Relaxed structures from a DFT study of Ge on Mo's site at the 1/2⟨111⟩ edge dislocation in Mo (Im-3m)

They can include metastable forms and reference structures, such as a clean host or a free molecule. Learned potentials proposed many of the starting structures, and made any amorphous part.

The defect in the dipole's cell (GeMo608), relaxed in PBEsol with the first 429 atoms held:
609
Lattice="39.4671 0 0 0.48 30.9928 -2.5555 0 0 7.6665" pbc="T T T"
Mo 0.737 15.525 -1.279
Mo 3.352 15.666 -1.283
Mo 16.553 15.688 -1.271
Mo 5.978 15.79 -1.285
Mo 13.926 15.808 -1.269
Mo 8.623 15.868 -1.281
Mo 11.278 15.875 -1.274
Mo 0.596 20.058 -1.292
Mo 3.249 20.169 -1.292
Mo 16.651 20.191 -1.264
Mo 5.921 20.255 -1.288
Mo 8.605 20.305 -1.281
Mo 11.294 20.31 -1.274
Mo 13.979 20.27 -1.267
Mo 39.84 24.508 -1.276
Mo 3.116 24.606 -1.279
Mo 16.776 24.633 -1.279
Mo 5.853 24.684 -1.278
Mo 8.585 24.732 -1.278
Mo 11.314 24.739 -1.277
Mo 14.043 24.704 -1.277
Mo 36.798 28.696 -1.271
Mo 39.632 28.833 -1.274
Mo 19.711 28.874 -1.284
Mo 2.982 28.958 -1.275
Mo 16.897 29.002 -1.282
Mo 5.782 29.067 -1.276
Mo 8.563 29.141 -1.276
Mo 14.105 29.103 -1.283
Mo 11.332 29.156 -1.281
Mo 7.921 9.15 -0.061
Mo 0.536 0.027 -0.001
Mo 17.433 0.123 -0.001
Mo 3.369 0.162 -0.002
Mo 6.193 0.287 -0.003
Mo 14.602 0.259 -0.001
Mo 8.998 0.365 -0.001
Mo 11.792 0.355 -0.001
Mo 26 4.092 0.002
Mo 28.751 4.053 -0.001
Mo 31.499 4.063 -0.003
Mo 34.255 4.121 -0.004
Mo 23.237 4.174 0.003
Mo 37.024 4.211 -0.005
Mo 0.342 4.321 -0.009
Mo 20.457 4.281 0.006
Mo 3.151 4.448 -0.015
Mo 17.654 4.41 0.012
Mo 6.005 4.602 -0.018
Mo 14.806 4.567 0.015
Mo 11.882 4.737 0
Mo 8.942 4.756 -0.001
Mo 26.061 8.509 -0.007
Mo 28.769 8.474 -0.003
Mo 31.477 8.481 0.001
Mo 34.185 8.527 0.005
Mo 23.36 8.578 -0.009
Mo 36.887 8.604 0.007
Mo 20.668 8.673 -0.008
Mo 39.581 8.703 0.005
Mo 2.783 8.817 0
Mo 17.996 8.785 -0.003
Mo 15.368 8.926 0.015
Mo 5.402 8.957 -0.021
Mo 10.372 9.237 0.008
Mo 36.768 13.08 0.011
Mo 20.845 13.179 -0.012
Mo 39.395 13.207 0.009
Mo 2.541 13.349 0.006
Mo 18.233 13.32 -0.008
Mo 5.145 13.5 0.004
Mo 15.631 13.474 -0.004
Mo 7.76 13.626 0.002
Mo 13.021 13.609 -0.001
Mo 10.391 13.67 0
Mo 39.271 17.75 -0.011
Mo 2.426 17.883 -0.013
Mo 5.066 17.995 -0.012
Mo 15.719 17.981 0.014
Mo 7.724 18.072 -0.007
Mo 10.396 18.096 0.002
Mo 13.065 18.064 0.01
Mo 39.064 22.264 -0.007
Mo 2.286 22.367 -0.008
Mo 15.813 22.448 0.007
Mo 4.986 22.452 -0.007
Mo 7.693 22.509 -0.004
Mo 10.401 22.529 0.001
Mo 13.109 22.507 0.004
Mo 38.8 26.642 0.008
Mo 2.124 26.756 0.004
Mo 4.898 26.854 0.002
Mo 7.657 26.924 0.001
Mo 10.407 26.95 0
Mo 13.156 26.926 -0.003
Mo 15.914 26.857 -0.004
Mo 35.763 30.797 -0.001
Mo 21.696 30.924 -0.001
Mo 38.594 30.931 -0.001
Mo 12.836 9.119 0.058
Mo 4.847 6.682 1.25
Mo 7.726 6.818 1.226
Mo 30.587 1.847 1.276
Mo 25.041 1.926 1.281
Mo 27.819 1.855 1.279
Mo 33.362 1.905 1.274
Mo 22.242 2.038 1.281
Mo 36.157 2.006 1.274
Mo 38.969 2.127 1.272
Mo 19.421 2.17 1.283
Mo 2.33 2.26 1.269
Mo 16.58 2.319 1.285
Mo 5.179 2.408 1.269
Mo 8.033 2.543 1.271
Mo 13.721 2.477 1.281
Mo 10.875 2.571 1.279
Mo 25.12 6.316 1.276
Mo 27.85 6.268 1.276
Mo 30.578 6.262 1.276
Mo 33.309 6.298 1.277
Mo 22.385 6.396 1.278
Mo 36.044 6.367 1.277
Mo 19.643 6.496 1.283
Mo 38.785 6.46 1.275
Mo 2.066 6.567 1.267
Mo 16.886 6.612 1.296
Mo 14.068 6.742 1.31
Mo 11.056 6.852 1.3
Mo 27.882 10.699 1.27
Mo 30.571 10.69 1.277
Mo 33.258 10.725 1.284
Mo 22.534 10.842 1.262
Mo 25.2 10.752 1.264
Mo 35.934 10.801 1.29
Mo 38.594 10.906 1.29
Mo 1.764 11.03 1.288
Mo 19.887 10.957 1.265
Mo 17.268 11.093 1.27
Mo 4.369 11.178 1.281
Mo 14.681 11.264 1.281
Mo 6.945 11.353 1.271
Mo 12.107 11.42 1.286
Mo 9.524 11.462 1.274
Mo 38.463 15.43 1.279
Mo 1.608 15.573 1.275
Mo 17.425 15.642 1.284
Mo 4.225 15.71 1.271
Mo 6.857 15.822 1.271
Mo 14.804 15.772 1.287
Mo 9.509 15.879 1.276
Mo 12.163 15.86 1.284
Mo 1.477 20.097 1.264
Mo 4.138 20.201 1.263
Mo 14.872 20.248 1.29
Mo 6.814 20.276 1.27
Mo 9.502 20.311 1.276
Mo 12.19 20.302 1.284
Mo 1.288 24.542 1.279
Mo 4.029 24.635 1.277
Mo 6.765 24.704 1.276
Mo 9.495 24.739 1.278
Mo 12.223 24.732 1.278
Mo 14.953 24.684 1.278
Mo 37.745 28.743 1.284
Mo 1.106 28.876 1.282
Mo 3.917 28.997 1.28
Mo 17.833 28.961 1.272
Mo 6.712 29.097 1.28
Mo 12.255 29.145 1.275
Mo 15.033 29.074 1.272
Mo 9.486 29.154 1.278
Mo 37.95 4.246 2.55
Mo 1.275 4.361 2.545
Mo 4.096 4.495 2.539
Mo 6.971 4.659 2.537
Mo 26.964 8.493 2.55
Mo 21.564 8.639 2.547
Mo 24.26 8.552 2.547
Mo 6.254 9.014 2.521
Mo 8.748 9.203 2.507
Mo 19.102 13.271 2.546
Mo 0.676 17.796 2.544
Mo 3.303 17.923 2.542
Mo 5.95 18.025 2.544
Mo 0.491 22.3 2.548
Mo 3.185 22.398 2.547
Mo 5.887 22.475 2.549
Mo 1.48 0.072 2.554
Mo 18.378 0.075 2.554
Mo 4.312 0.206 2.554
Mo 15.544 0.216 2.554
Mo 7.13 0.321 2.553
Mo 12.727 0.331 2.556
Mo 9.93 0.373 2.554
Mo 24.16 4.143 2.558
Mo 26.917 4.074 2.557
Mo 29.666 4.051 2.554
Mo 32.417 4.078 2.552
Mo 35.176 4.148 2.552
Mo 21.386 4.243 2.561
Mo 18.592 4.365 2.566
Mo 15.761 4.51 2.57
Mo 12.871 4.684 2.567
Mo 9.923 4.78 2.555
Mo 29.671 8.472 2.554
Mo 32.38 8.492 2.558
Mo 35.087 8.55 2.561
Mo 37.787 8.635 2.562
Mo 1.008 8.739 2.56
Mo 18.882 8.746 2.551
Mo 3.665 8.86 2.552
Mo 16.235 8.876 2.562
Mo 13.665 9.045 2.599
Mo 11.18 9.222 2.593
Mo 35.006 13.008 2.566
Mo 37.646 13.12 2.566
Mo 0.801 13.253 2.564
Mo 3.409 13.399 2.561
Mo 16.498 13.422 2.551
Mo 6.015 13.547 2.559
Mo 13.892 13.569 2.553
Mo 8.635 13.652 2.557
Mo 11.269 13.661 2.556
Mo 16.6 17.945 2.569
Mo 13.952 18.041 2.567
Mo 8.614 18.086 2.55
Mo 11.287 18.092 2.56
Mo 16.712 22.421 2.562
Mo 8.596 22.52 2.553
Mo 11.304 22.526 2.557
Mo 14.012 22.491 2.56
Mo 39.732 26.682 2.562
Mo 3.05 26.791 2.558
Mo 16.837 26.826 2.55
Mo 5.819 26.882 2.557
Mo 8.574 26.938 2.556
Mo 11.323 26.948 2.554
Mo 14.074 26.907 2.552
Mo 36.706 30.841 2.555
Mo 39.539 30.976 2.555
Mo 28.742 1.844 3.833
Mo 25.969 1.896 3.836
Mo 31.511 1.86 3.83
Mo 34.292 1.935 3.829
Mo 23.177 1.997 3.836
Mo 37.092 2.045 3.829
Mo 20.364 2.124 3.837
Mo 0.443 2.17 3.827
Mo 3.277 2.308 3.824
Mo 17.53 2.267 3.84
Mo 14.674 2.425 3.839
Mo 6.132 2.458 3.825
Mo 8.98 2.568 3.826
Mo 11.822 2.555 3.837
Mo 26.031 6.296 3.831
Mo 28.759 6.262 3.831
Mo 31.488 6.269 3.831
Mo 34.22 6.318 3.832
Mo 23.297 6.366 3.832
Mo 36.957 6.397 3.832
Mo 0.233 6.494 3.828
Mo 20.558 6.461 3.835
Mo 2.987 6.605 3.816
Mo 17.809 6.572 3.845
Mo 5.788 6.724 3.801
Mo 8.73 6.847 3.791
Mo 26.093 10.73 3.821
Mo 28.778 10.691 3.827
Mo 31.467 10.697 3.834
Mo 34.152 10.747 3.842
Mo 23.421 10.809 3.817
Mo 36.823 10.834 3.845
Mo 20.767 10.916 3.819
Mo 39.476 10.945 3.845
Mo 18.138 11.045 3.824
Mo 2.636 11.076 3.842
Mo 5.231 11.236 3.833
Mo 15.54 11.203 3.832
Mo 7.805 11.399 3.826
Mo 12.967 11.376 3.841
Mo 10.387 11.468 3.835
Mo 36.719 15.337 3.837
Mo 39.334 15.478 3.833
Mo 2.48 15.62 3.828
Mo 18.296 15.595 3.837
Mo 15.679 15.732 3.841
Mo 5.101 15.752 3.825
Mo 7.739 15.848 3.828
Mo 13.045 15.837 3.841
Mo 10.394 15.881 3.835
Mo 39.184 20.016 3.82
Mo 2.362 20.134 3.819
Mo 5.028 20.23 3.821
Mo 15.762 20.221 3.846
Mo 7.709 20.293 3.827
Mo 10.398 20.313 3.834
Mo 13.085 20.288 3.841
Mo 38.925 24.473 3.838
Mo 2.202 24.575 3.833
Mo 4.942 24.661 3.832
Mo 7.675 24.72 3.832
Mo 10.405 24.741 3.833
Mo 13.133 24.72 3.833
Mo 15.864 24.66 3.832
Mo 38.689 28.789 3.839
Mo 2.045 28.918 3.836
Mo 18.771 28.919 3.827
Mo 4.851 29.034 3.835
Mo 15.964 29.04 3.828
Mo 7.638 29.122 3.835
Mo 13.179 29.128 3.829
Mo 10.409 29.159 3.832
Mo 15.018 6.695 3.86
Mo 12.106 6.833 3.881
Mo 19.324 0.027 5.11
Mo 2.425 0.117 5.11
Mo 5.254 0.248 5.109
Mo 16.488 0.17 5.109
Mo 8.065 0.348 5.109
Mo 13.663 0.298 5.111
Mo 10.86 0.369 5.109
Mo 25.081 4.116 5.113
Mo 27.834 4.061 5.111
Mo 30.582 4.054 5.108
Mo 33.335 4.097 5.107
Mo 22.313 4.207 5.115
Mo 36.099 4.179 5.106
Mo 19.526 4.322 5.119
Mo 38.878 4.283 5.103
Mo 2.211 4.403 5.099
Mo 5.047 4.546 5.093
Mo 16.71 4.458 5.126
Mo 13.843 4.626 5.127
Mo 7.948 4.712 5.099
Mo 10.895 4.772 5.108
Mo 25.16 8.528 5.103
Mo 27.866 8.482 5.106
Mo 30.574 8.474 5.11
Mo 33.283 8.508 5.114
Mo 22.462 8.607 5.102
Mo 35.988 8.576 5.117
Mo 19.774 8.708 5.104
Mo 38.685 8.668 5.117
Mo 1.898 8.776 5.114
Mo 17.114 8.829 5.112
Mo 4.54 8.907 5.101
Mo 14.512 8.981 5.139
Mo 7.095 9.082 5.061
Mo 9.574 9.234 5.087
Mo 35.888 13.042 5.121
Mo 19.972 13.224 5.099
Mo 38.521 13.163 5.121
Mo 1.672 13.3 5.119
Mo 4.277 13.45 5.115
Mo 17.365 13.37 5.104
Mo 14.762 13.523 5.107
Mo 6.886 13.59 5.114
Mo 12.146 13.64 5.111
Mo 9.513 13.667 5.112
Mo 38.4 17.703 5.101
Mo 1.55 17.84 5.099
Mo 17.478 17.906 5.124
Mo 4.184 17.96 5.098
Mo 14.837 18.013 5.123
Mo 6.836 18.051 5.101
Mo 9.504 18.094 5.109
Mo 12.177 18.081 5.118
Mo 1.388 22.334 5.103
Mo 4.085 22.426 5.103
Mo 6.79 22.494 5.105
Mo 9.499 22.527 5.11
Mo 12.207 22.519 5.113
Mo 14.913 22.471 5.117
Mo 37.864 26.6 5.121
Mo 1.196 26.72 5.116
Mo 3.974 26.824 5.113
Mo 17.761 26.792 5.105
Mo 6.739 26.905 5.112
Mo 9.491 26.947 5.111
Mo 12.239 26.94 5.108
Mo 14.993 26.884 5.107
Mo 34.821 30.755 5.111
Mo 37.65 30.886 5.111
Mo 20.75 30.972 5.11
Mo 12.011 9.179 5.168
Mo 6.746 6.771 6.35
Mo 29.665 1.842 6.388
Mo 26.895 1.872 6.391
Mo 32.435 1.88 6.385
Mo 24.11 1.959 6.391
Mo 35.223 1.969 6.385
Mo 21.304 2.08 6.392
Mo 38.03 2.085 6.383
Mo 1.385 2.214 6.382
Mo 18.477 2.218 6.394
Mo 4.227 2.357 6.38
Mo 15.628 2.372 6.396
Mo 7.084 2.505 6.384
Mo 12.77 2.521 6.391
Mo 9.927 2.575 6.386
Mo 24.209 6.34 6.387
Mo 26.94 6.28 6.386
Mo 29.668 6.26 6.387
Mo 32.398 6.281 6.387
Mo 35.132 6.341 6.387
Mo 21.472 6.427 6.389
Mo 37.871 6.428 6.387
Mo 1.149 6.53 6.381
Mo 18.727 6.533 6.397
Mo 3.913 6.644 6.367
Mo 15.956 6.653 6.412
Mo 13.098 6.794 6.433
Mo 9.837 6.851 6.375
Mo 26.987 10.712 6.378
Mo 29.674 10.688 6.385
Mo 32.363 10.709 6.392
Mo 24.31 10.779 6.374
Mo 35.044 10.772 6.399
Mo 21.649 10.878 6.373
Mo 37.71 10.868 6.401
Mo 0.888 10.987 6.401
Mo 19.011 11 6.377
Mo 3.505 11.125 6.396
Mo 16.403 11.146 6.383
Mo 6.089 11.297 6.385
Mo 13.826 11.325 6.396
Mo 8.665 11.438 6.381
Mo 11.248 11.452 6.396
Mo 37.592 15.383 6.391
Mo 19.164 15.545 -1.278
Mo 29.655 19.546 -1.267
Mo 27.079 19.595 -1.285
Mo 32.24 19.629 -1.264
Mo 24.506 19.772 -1.287
Mo 34.82 19.786 -1.277
Mo 21.921 19.948 -1.277
Mo 37.429 19.93 -1.287
Mo 19.299 20.083 -1.267
Mo 28.105 24.123 -1.341
Mo 25.09 24.283 -1.309
Mo 22.276 24.424 -1.3
Mo 37.089 24.397 -1.263
Mo 19.519 24.542 -1.285
Mo 28.267 28.431 -1.283
Mo 31.107 28.442 -1.273
Mo 25.424 28.549 -1.285
Mo 33.955 28.557 -1.27
Mo 22.561 28.721 -1.286
Mo 31.384 24.157 -1.213
Mo 34.304 24.287 -1.244
Mo 26.374 21.904 -0.084
Mo 28.787 12.907 -0.006
Mo 31.46 12.92 0.005
Mo 23.47 13.048 -0.017
Mo 26.121 12.957 -0.012
Mo 34.122 12.98 0.009
Mo 28.801 17.335 0
Mo 26.172 17.42 -0.005
Mo 31.422 17.371 0
Mo 34.045 17.472 -0.003
Mo 23.564 17.562 -0.002
Mo 36.655 17.611 -0.006
Mo 20.963 17.722 0.004
Mo 18.35 17.861 0.011
Mo 28.836 21.793 -0.038
Mo 33.781 22.008 0.03
Mo 23.824 22.11 -0.026
Mo 36.395 22.145 0.006
Mo 21.187 22.255 -0.005
Mo 18.505 22.362 0.007
Mo 30.182 26.231 -0.003
Mo 27.256 26.275 -0.016
Mo 33.128 26.361 0.017
Mo 24.348 26.465 -0.017
Mo 35.991 26.513 0.018
Mo 21.497 26.629 -0.015
Mo 18.692 26.757 -0.008
Mo 30.145 30.63 -0.001
Mo 27.351 30.662 -0.001
Mo 32.947 30.687 0.002
Mo 24.538 30.774 -0.002
Mo 31.27 21.817 0.098
Mo 26.061 24.228 1.238
Mo 23.21 24.382 1.249
Mo 27.908 15.144 1.272
Mo 30.566 15.123 1.278
Mo 25.263 15.215 1.268
Mo 33.212 15.191 1.285
Mo 35.843 15.299 1.282
Mo 22.643 15.351 1.269
Mo 20.033 15.495 1.275
Mo 27.946 19.56 1.271
Mo 30.523 19.56 1.298
Mo 25.362 19.702 1.263
Mo 33.102 19.672 1.29
Mo 35.684 19.837 1.275
Mo 22.788 19.895 1.276
Mo 20.177 20.04 1.285
Mo 38.302 19.974 1.266
Mo 17.537 20.158 1.291
Mo 29.217 24.15 1.281
Mo 32.392 24.203 1.323
Mo 35.239 24.321 1.307
Mo 38.01 24.433 1.286
Mo 20.436 24.505 1.266
Mo 17.691 24.606 1.274
Mo 29.211 28.427 1.277
Mo 26.374 28.504 1.273
Mo 32.052 28.473 1.28
Mo 34.906 28.604 1.285
Mo 23.515 28.663 1.27
Mo 20.662 28.824 1.27
Mo 27.009 12.933 2.546
Mo 24.352 13.015 2.539
Mo 21.717 13.132 2.541
Mo 37.525 17.659 2.547
Mo 27.164 21.829 2.455
Mo 24.673 22.05 2.506
Mo 22.067 22.21 2.549
Mo 25.323 26.393 2.538
Mo 22.442 26.579 2.539
Mo 19.624 26.717 2.546
Mo 29.678 12.907 2.553
Mo 32.35 12.932 2.562
Mo 29.674 17.336 2.558
Mo 27.046 17.376 2.55
Mo 32.301 17.394 2.556
Mo 24.441 17.522 2.556
Mo 34.917 17.516 2.554
Mo 21.831 17.668 2.557
Mo 19.223 17.818 2.564
Mo 29.602 21.778 2.614
Mo 32.085 21.889 2.632
Mo 34.637 22.057 2.579
Mo 37.281 22.186 2.553
Mo 19.403 22.329 2.558
Mo 28.246 26.232 2.557
Mo 31.187 26.273 2.554
Mo 34.092 26.418 2.574
Mo 36.931 26.558 2.569
Mo 28.286 30.641 2.556
Mo 31.078 30.641 2.556
Mo 25.48 30.729 2.553
Mo 33.885 30.722 2.557
Mo 22.65 30.868 2.554
Mo 28.795 15.126 3.829
Mo 31.447 15.145 3.837
Mo 26.144 15.186 3.822
Mo 34.092 15.221 3.84
Mo 23.513 15.301 3.823
Mo 20.902 15.447 3.828
Mo 28.812 19.534 3.837
Mo 26.239 19.668 3.828
Mo 33.958 19.733 3.842
Mo 23.649 19.832 3.826
Mo 36.555 19.884 3.826
Mo 21.053 19.996 3.839
Mo 18.417 20.12 3.844
Mo 27.069 24.137 3.801
Mo 30.43 24.161 3.844
Mo 24.147 24.332 3.796
Mo 21.357 24.466 3.819
Mo 18.602 24.576 3.827
Mo 30.16 28.424 3.837
Mo 27.321 28.46 3.827
Mo 33.005 28.512 3.838
Mo 24.469 28.606 3.826
Mo 35.857 28.652 3.841
Mo 21.61 28.773 3.826
Mo 31.385 19.59 3.851
Mo 33.36 24.246 3.876
Mo 36.17 24.359 3.852
Ge 27.979 21.789 5.021
Mo 25.5 21.989 5.048
Mo 27.897 12.919 5.103
Mo 30.57 12.909 5.111
Mo 25.235 12.983 5.097
Mo 33.236 12.956 5.12
Mo 22.594 13.092 5.095
Mo 27.921 17.349 5.111
Mo 30.555 17.341 5.112
Mo 33.176 17.43 5.111
Mo 25.298 17.459 5.106
Mo 22.698 17.618 5.11
Mo 35.787 17.563 5.107
Mo 20.094 17.771 5.118
Mo 35.517 22.104 5.121
Mo 22.94 22.161 5.096
Mo 38.166 22.224 5.108
Mo 20.288 22.292 5.112
Mo 17.614 22.394 5.116
Mo 29.221 26.219 5.102
Mo 26.278 26.33 5.091
Mo 32.163 26.314 5.134
Mo 23.394 26.523 5.094
Mo 35.043 26.467 5.128
Mo 20.556 26.676 5.099
Mo 29.214 30.629 5.111
Mo 26.417 30.691 5.109
Mo 32.011 30.658 5.112
Mo 23.596 30.818 5.11
Mo 30.441 21.8 5.183
Mo 32.934 21.951 5.166
Mo 29.679 15.123 6.389
Mo 27.025 15.158 6.38
Mo 32.332 15.163 6.394
Mo 24.391 15.262 6.378
Mo 34.968 15.259 6.395
Mo 21.771 15.396 6.382
